Relaxed surfaces of Ti4MgN2 (Cmcm)

Miller indices refer to the conventional cell with roughly a = 3.1 Å, b = 10.7 Å, c = 11.1 Å. A slab's termination, or an adsorbate's site, needn't be the most stable one. Unless it was free, the lattice is the bulk crystal's, which may come from another functional.

A (021) slab (12 Mg, 24 N and 48 Ti atoms, net moment 0.2 μB), relaxed in r2SCAN with the first 34 atoms held:
84
Lattice="6.2399 0 0 -1.5605 12.2295 0 0 0 28.7405" pbc="T T F"
Ti 0 2.829 11.831
Ti 3.12 2.829 11.831
Mg 0.001 6.943 12.13
Mg 3.121 6.943 12.13
Ti 0 9.928 12.28
Ti 3.12 9.928 12.28
Mg 1.56 0.684 12.429
Mg 4.68 0.684 12.429
Ti 1.56 4.798 12.728
Ti 4.68 4.798 12.728
N 0 3.863 13.678
N 3.12 3.863 13.678
N 1.56 9.901 13.836
N 4.68 9.901 13.836
Ti 1.56 7.813 14.18
Ti 4.68 7.813 14.18
Ti 1.558 11.974 14.381
Ti 4.678 11.974 14.381
Ti 1.561 2.663 14.669
Ti 4.68 2.663 14.669
Ti 0.002 5.581 14.958
Ti 3.122 5.581 14.958
Ti 0 9.743 15.159
Ti 3.12 9.743 15.159
N 0 7.654 15.503
N 3.12 7.654 15.503
N 0.001 1.463 15.661
N 3.121 1.463 15.661
Ti 1.561 0.527 16.611
Ti 4.681 0.527 16.611
Mg 1.561 4.642 16.91
Mg 4.681 4.642 16.91
Ti 1.561 7.627 17.059
Ti 4.68 7.627 17.059
Mg 1.56 9.393 6.801
Mg 4.68 9.386 6.799
Mg 0 3.047 7.327
Mg 3.12 3.047 7.327
Ti 0.001 0.101 7.845
Ti 3.12 0.099 7.843
Ti -0.01 7.088 8.166
Ti 3.131 7.089 8.166
N 4.68 6.128 8.926
N 1.56 6.157 8.908
N 0 12.202 9.119
N 3.12 12.201 9.119
Ti 0.002 10.055 9.217
Ti 3.118 10.055 9.217
Ti 1.557 2.093 9.544
Ti 4.683 2.09 9.543
Ti -0.009 4.968 9.974
Ti 3.129 4.969 9.974
Ti 1.56 7.927 10.245
Ti 4.681 7.926 10.248
Ti 1.56 11.982 10.451
Ti 4.68 11.981 10.45
N 1.56 9.934 10.644
N 4.68 9.932 10.641
N 1.56 3.768 10.872
N 4.68 3.765 10.874
Mg 1.56 10.62 17.185
Mg 4.68 10.62 17.191
Ti 0.001 2.504 17.555
Ti 3.122 2.5 17.563
N 1.562 1.568 18.507
N 4.681 1.568 18.507
N 0 7.561 18.677
N 3.122 7.56 18.675
Ti 0.001 5.499 18.926
Ti 3.121 5.494 18.931
Ti 0.008 9.592 19.089
Ti 3.113 9.593 19.089
Ti 0.001 0.308 19.32
Ti 3.121 0.282 19.331
Ti 1.552 3.308 19.795
Ti 4.692 3.309 19.795
Ti 1.562 7.438 19.989
Ti 4.68 7.441 19.989
N 1.559 5.312 20.087
N 4.683 5.315 20.088
N -0.003 11.451 20.411
N 3.123 11.45 20.414
Ti 1.558 10.426 21.125
Ti 4.682 10.451 21.123

A (130) slab (12 Mg, 24 N and 48 Ti atoms), relaxed in r2SCAN:
84
Lattice="7.0739 0 0 0 11.0189 0 0 0 27.9354" pbc="T T F"
Mg 0.035 2.755 6.837
Ti 2.073 1.013 7.716
Ti 2.073 4.496 7.716
Ti 4.419 2.755 7.762
N 4.046 0.661 7.914
N 4.046 4.849 7.914
Ti 6.198 0.105 8.35
Ti 6.198 5.404 8.35
N 1.2 6.197 8.281
N 1.2 10.332 8.281
Mg 5.352 8.264 8.493
Ti 0.943 8.264 8.592
Ti 3.184 6.606 8.714
Ti 3.184 9.922 8.714
Mg 2.004 2.755 9.726
Ti 6.432 2.755 9.777
Ti 4.108 1.067 9.954
Ti 4.108 4.442 9.954
N 6.165 0.65 10.252
N 6.165 4.859 10.252
Ti 1.194 0 10.516
Ti 1.194 5.51 10.516
N 3.265 6.191 10.722
N 3.265 10.338 10.722
Ti 5.245 6.637 10.986
Ti 2.923 8.264 10.959
Ti 5.245 9.891 10.986
Mg 0.306 8.264 11.195
Mg 4.128 2.755 12.056
Ti 6.243 1.085 12.207
Ti 6.243 4.425 12.207
Ti 1.474 2.755 12.334
N 1.153 0.648 12.575
N 1.153 4.862 12.575
Ti 3.252 5.522 12.809
Ti 3.252 11.006 12.809
N 5.329 6.167 13.007
N 5.329 10.361 13.007
Ti 5.029 8.264 13.288
Ti 0.233 6.589 13.359
Ti 0.233 9.94 13.359
Mg 2.367 8.264 13.574
Mg 6.188 2.755 14.36
Ti 1.247 1.079 14.576
Ti 3.525 2.755 14.646
Ti 1.247 4.43 14.576
N 3.226 0.658 14.927
N 3.226 4.852 14.927
Ti 5.303 0.013 15.125
Ti 5.303 5.497 15.125
N 0.328 6.157 15.36
N 0.328 10.371 15.36
Ti 0.006 8.264 15.6
Ti 2.311 6.594 15.727
Ti 2.311 9.934 15.727
Mg 4.427 8.264 15.878
Mg 1.174 2.755 16.74
Ti 3.309 1.128 16.948
Ti 3.309 4.382 16.948
Ti 5.632 2.755 16.975
N 5.29 0.681 17.212
N 5.29 4.828 17.212
Ti 0.287 0 17.419
Ti 0.287 5.509 17.419
N 2.389 6.16 17.682
N 2.389 10.369 17.682
Ti 4.446 6.577 17.98
Ti 4.446 9.952 17.98
Ti 2.122 8.264 18.157
Mg 6.55 8.264 18.209
Ti 5.371 1.097 19.22
Ti 5.371 4.413 19.22
Ti 0.538 2.755 19.342
Mg 3.203 2.755 19.441
Ti 2.356 5.615 19.584
Ti 2.356 10.914 19.584
N 0.28 0.687 19.654
N 0.28 4.822 19.654
N 4.508 6.17 20.02
N 4.508 10.358 20.02
Ti 6.481 6.523 20.218
Ti 4.136 8.264 20.172
Ti 6.481 10.006 20.218
Mg 1.445 8.264 21.096

A (010) slab (8 Mg, 16 N and 32 Ti atoms), relaxed in r2SCAN:
56
Lattice="6.2399 0 0 0 11.0189 0 0 0 25.3101" pbc="T T F"
Ti 3.122 0.308 7.759
Ti 3.122 5.202 7.759
Mg 3.123 8.264 7.893
Mg 6.239 8.264 7.877
Ti 1.686 2.755 8.46
Ti 4.554 2.755 8.459
N 1.605 0.696 8.866
N 4.637 0.697 8.868
N 1.605 4.813 8.866
N 4.637 4.812 8.868
Ti 1.629 6.674 9.91
Ti 4.614 6.672 9.911
Ti 1.629 9.854 9.91
Ti 4.614 9.856 9.911
Ti 0.003 1.009 10
Ti 0.003 4.501 10
Ti 3.121 1.104 10.295
Ti 3.121 4.406 10.295
N 0.001 6.219 11.14
N 0.001 10.31 11.14
N 3.122 6.21 11.262
N 3.122 10.319 11.262
Mg 1.43 2.755 11.523
Mg 4.812 2.755 11.521
Ti 0.003 8.264 11.567
Ti 3.119 8.264 11.733
Ti 1.533 0 12.656
Ti 4.708 0.001 12.655
Ti 1.533 5.51 12.656
Ti 4.708 5.509 12.655
Ti 3.121 2.755 13.577
Ti 6.238 2.755 13.744
Mg 1.43 8.264 13.79
Mg 4.81 8.264 13.787
N 3.119 0.7 14.049
N 3.119 4.809 14.049
N 0 0.709 14.17
N 0 4.8 14.17
Ti 3.12 6.613 15.016
Ti 3.12 9.915 15.016
Ti 6.238 6.518 15.311
Ti 6.238 10.01 15.311
Ti 1.627 1.163 15.4
Ti 4.612 1.165 15.4
Ti 1.627 4.346 15.4
Ti 4.612 4.345 15.4
N 1.604 6.207 16.443
N 4.636 6.205 16.446
N 1.604 10.322 16.443
N 4.636 10.323 16.446
Ti 1.687 8.264 16.851
Ti 4.555 8.264 16.85
Mg 0.002 2.755 17.434
Mg 3.119 2.755 17.418
Ti 3.119 5.817 17.552
Ti 3.119 10.711 17.552
